Relaxed surfaces of WS4B (P1)

Miller indices refer to the conventional cell with roughly a = 5.4 Å, b = 10.8 Å, c = 28.4 Å, alpha = 90.0°, beta = 90.0°, gamma = 60.1°. A slab's termination, or an adsorbate's site, needn't be the most stable one. Unless it was free, the lattice is the bulk crystal's, which may come from another functional.

A (001) slab (12 B, 48 S and 12 W atoms), relaxed in r2SCAN+rVV10 with the first 36 atoms held:
72
Lattice="5.4014 0 0 -0.1061 9.313 0 0 0 39.866" pbc="T T F"
S 2.236 5.374 13.184
S 1.586 2.502 13.63
S 3.673 6.695 13.827
B 2.639 3.899 14.113
S 0.574 8.988 14.361
B 1.786 1.07 14.718
B 4.482 5.705 15.066
S 3.964 3.983 15.319
B 1.049 7.912 15.718
S 2.941 0.96 16.065
S 0.386 6.287 16.176
S 2.359 8.424 16.831
S 0.918 3.477 18.021
S 2.351 4.79 18.707
S 5.312 0.778 18.856
B 1.098 2.117 19.174
S 4.384 7.229 19.548
B 0.093 8.624 19.881
B 3.008 3.876 20.086
S 2.34 2.229 20.462
B 4.962 6.087 20.8
S 4.318 4.437 21.205
S 1.327 8.468 21.152
S 0.925 6.574 21.857
S 4.924 1.623 23.077
S 1.011 2.896 23.706
S 3.636 8.372 24.032
B 4.989 0.352 24.335
S 2.86 5.462 24.637
B 3.989 6.85 24.947
B 1.558 2.065 25.18
S 0.755 0.519 25.693
B 3.56 4.255 25.761
S -0.069 6.645 26.09
S 2.922 2.619 26.238
S 5.065 4.679 26.631
S 1.562 0.806 7.124
S 4.241 2.358 7.127
S 1.526 3.909 7.125
S 4.209 5.463 7.126
S 1.492 7.017 7.124
S 4.17 8.568 7.127
W 3.359 0.803 8.712
W 0.64 2.352 8.707
W 3.326 3.907 8.711
W 0.609 5.46 8.706
W 3.291 7.012 8.711
W 0.569 8.566 8.706
S 1.558 0.804 10.294
S 4.244 2.359 10.299
S 1.522 3.905 10.282
S 4.216 5.462 10.291
S 1.487 7.023 10.288
S 4.174 8.569 10.297
S 4.305 0.022 29.552
S 1.584 1.574 29.555
S 4.271 3.124 29.562
S 1.556 4.681 29.558
S 4.229 6.235 29.565
S 1.516 7.782 29.555
W 2.506 0.026 31.138
W 5.188 1.576 31.141
W 2.469 3.129 31.141
W 5.153 4.683 31.14
W 2.434 6.236 31.146
W 5.117 7.789 31.142
S 4.303 0.023 32.724
S 1.587 1.574 32.723
S 4.27 3.126 32.724
S 1.551 4.677 32.725
S 4.235 6.231 32.726
S 1.515 7.786 32.725

A (001) slab (12 B, 48 S and 12 W atoms), relaxed in r2SCAN+rVV10 with the first 42 atoms held:
72
Lattice="5.4014 0 0 -0.1061 9.313 0 0 0 39.9862" pbc="T T F"
S 2.512 0.025 13.36
S 5.201 1.575 13.356
S 2.477 3.126 13.359
S 5.166 4.676 13.356
S 2.446 6.232 13.357
S 5.132 7.787 13.355
W 4.313 0.022 14.919
W 1.595 1.573 14.929
W 4.277 3.119 14.92
W 1.564 4.675 14.924
W 4.249 6.23 14.916
W 1.528 7.782 14.926
S 2.517 0.025 16.497
S 5.195 1.571 16.492
S 2.482 3.129 16.5
S 5.158 4.673 16.474
S 2.459 6.23 16.484
S 5.124 7.795 16.483
S 0.512 6.144 19.169
S 5.264 3.273 19.616
S 1.95 7.466 19.813
B 0.916 4.67 20.099
S 4.358 0.446 20.346
B 0.063 1.841 20.703
B 2.758 6.475 21.051
S 2.241 4.753 21.304
B 4.727 8.683 21.703
S 1.217 1.731 22.051
S 4.064 7.057 22.161
S 0.635 9.195 22.817
S 4.596 4.248 24.006
S 0.627 5.56 24.692
S 3.589 1.549 24.841
B 4.776 2.888 25.16
S 2.661 8 25.533
B 3.878 0.082 25.867
B 1.284 4.646 26.071
S 0.617 3 26.447
B 3.239 6.858 26.785
S 5.005 9.238 27.137
S 2.595 5.208 27.19
S 4.603 7.345 27.842
S 4.311 0.007 7.05
S 1.592 1.56 7.05
S 4.275 3.112 7.05
S 1.557 4.664 7.05
S 4.24 6.216 7.051
S 1.522 7.768 7.05
W 2.511 0.011 8.633
W 5.194 1.563 8.634
W 2.476 3.115 8.633
W 5.159 4.667 8.634
W 2.441 6.22 8.634
W 5.124 7.772 8.634
S 4.311 0.007 10.218
S 1.593 1.56 10.217
S 4.275 3.112 10.218
S 1.557 4.664 10.218
S 4.24 6.216 10.218
S 1.522 7.768 10.218
S 2.982 2.386 29.208
S 4.397 3.718 29.937
S 1.966 8.923 29.943
B 3.19 0.996 30.333
S 1.115 6.072 30.701
B 2.173 7.509 31.068
B 5.071 2.777 31.302
S 4.414 1.112 31.648
B 1.603 4.984 32.049
S 0.985 3.314 32.436
S 3.283 7.437 32.468
S 2.852 5.551 33.215

A (001) slab (24 B, 96 S and 24 W atoms), relaxed in r2SCAN+rVV10 with the first 78 atoms held:
144
Lattice="5.4014 0 0 -0.1061 9.313 0 0 0 67.952" pbc="T T F"
S 0.512 6.144 19.169
S 5.264 3.273 19.616
S 1.95 7.466 19.813
B 0.916 4.67 20.099
S 4.358 0.446 20.346
B 0.063 1.841 20.703
B 2.758 6.475 21.051
S 2.241 4.753 21.304
B 4.727 8.683 21.703
S 1.217 1.731 22.051
S 4.064 7.057 22.161
S 0.635 9.195 22.817
S 4.596 4.248 24.006
S 0.627 5.56 24.692
S 3.589 1.549 24.841
B 4.776 2.888 25.16
S 2.661 8 25.533
B 3.878 0.082 25.867
B 1.284 4.646 26.071
S 0.617 3 26.447
B 3.239 6.858 26.785
S 5.005 9.238 27.137
S 2.595 5.208 27.19
S 4.603 7.345 27.842
S 3.201 2.394 29.062
S 4.689 3.667 29.692
S 1.912 9.142 30.017
B 3.266 1.122 30.32
S 1.137 6.232 30.622
B 2.265 7.62 30.932
B 5.236 2.836 31.165
S 4.432 1.289 31.678
B 1.837 5.026 31.746
S 3.609 7.416 32.075
S 1.199 3.39 32.223
S 3.341 5.45 32.616
S 2.59 0.781 35.336
S 5.269 2.334 35.343
S 5.243 5.442 35.349
S 5.201 8.54 35.341
S 2.556 3.883 35.354
S 2.51 6.996 35.359
W 0.791 0.785 36.907
W 3.473 2.334 36.913
W 0.754 3.888 36.913
W 3.438 5.443 36.914
W 0.717 6.996 36.92
W 3.402 8.55 36.913
S 2.586 0.782 38.477
S 5.273 2.332 38.476
S 2.554 3.885 38.478
S 5.237 5.436 38.48
S 2.519 6.993 38.481
S 5.201 8.548 38.478
S 0.788 0.796 41.326
S 3.478 2.346 41.322
S 0.754 3.896 41.325
S 3.442 5.447 41.321
S 0.722 7.003 41.323
S 3.409 8.558 41.321
W 2.589 0.793 42.885
W 5.273 2.343 42.895
W 2.553 3.89 42.886
W 5.242 5.446 42.89
W 2.525 7.001 42.882
W 5.206 8.552 42.892
S 3.434 5.444 44.44
S 3.4 8.566 44.449
S 0.794 0.796 44.463
S 3.471 2.342 44.458
S 0.758 3.899 44.466
S 0.736 7 44.45
S 4.19 6.915 47.135
S 3.54 4.043 47.581
S 0.226 8.236 47.778
B 4.594 5.441 48.065
S 2.634 1.217 48.312
B 3.741 2.612 48.669
S 1.577 1.545 6.824
S 4.26 3.097 6.824
S 1.541 4.65 6.824
S 4.224 6.202 6.824
S 1.506 7.754 6.824
S 4.189 9.306 6.824
W 5.178 1.549 8.407
W 2.46 3.101 8.407
W 5.143 4.653 8.407
W 2.425 6.205 8.407
W 5.108 7.757 8.407
W 2.389 9.31 8.407
S 1.577 1.545 9.991
S 4.26 3.097 9.991
S 1.541 4.65 9.991
S 4.224 6.202 9.991
S 1.506 7.754 9.991
S 4.189 9.306 9.991
S 2.51 0.014 13.126
S 5.197 1.565 13.123
S 2.475 3.117 13.126
S 5.162 4.667 13.123
S 2.442 6.222 13.125
S 5.127 7.776 13.123
W 4.311 0.012 14.705
W 1.592 1.562 14.712
W 4.275 3.11 14.707
W 1.56 4.665 14.71
W 4.244 6.219 14.705
W 1.525 7.771 14.71
S 2.514 0.014 16.296
S 5.193 1.563 16.294
S 2.478 3.118 16.299
S 5.157 4.664 16.282
S 2.451 6.221 16.289
S 5.122 7.782 16.287
B 1.028 7.25 49.039
S 0.505 5.524 49.294
B 3.092 0.152 49.698
S 4.88 2.525 50.043
S 2.328 7.833 50.161
S 4.383 0.68 50.838
S 2.853 4.99 52.067
S 4.315 6.296 52.747
S 1.758 2.335 52.98
B 2.959 3.671 53.287
S 0.881 8.757 53.654
B 2.076 0.862 53.999
B 4.906 5.414 54.187
S 4.147 3.817 54.631
B 1.495 7.603 54.888
S 3.32 0.716 55.274
S 0.843 5.951 55.295
S 2.893 8.083 55.917
S 1.177 3.135 57.341
S 0.324 0.327 58.026
S 2.584 4.47 58.079
B 1.417 1.726 58.438
S 4.742 6.802 58.807
B 0.404 8.237 59.169
B 3.282 3.515 59.422
S 2.651 1.836 59.744
B 5.213 5.724 60.169
S 4.594 4.056 60.559
S 1.5 8.174 60.581
S 1.049 6.299 61.345
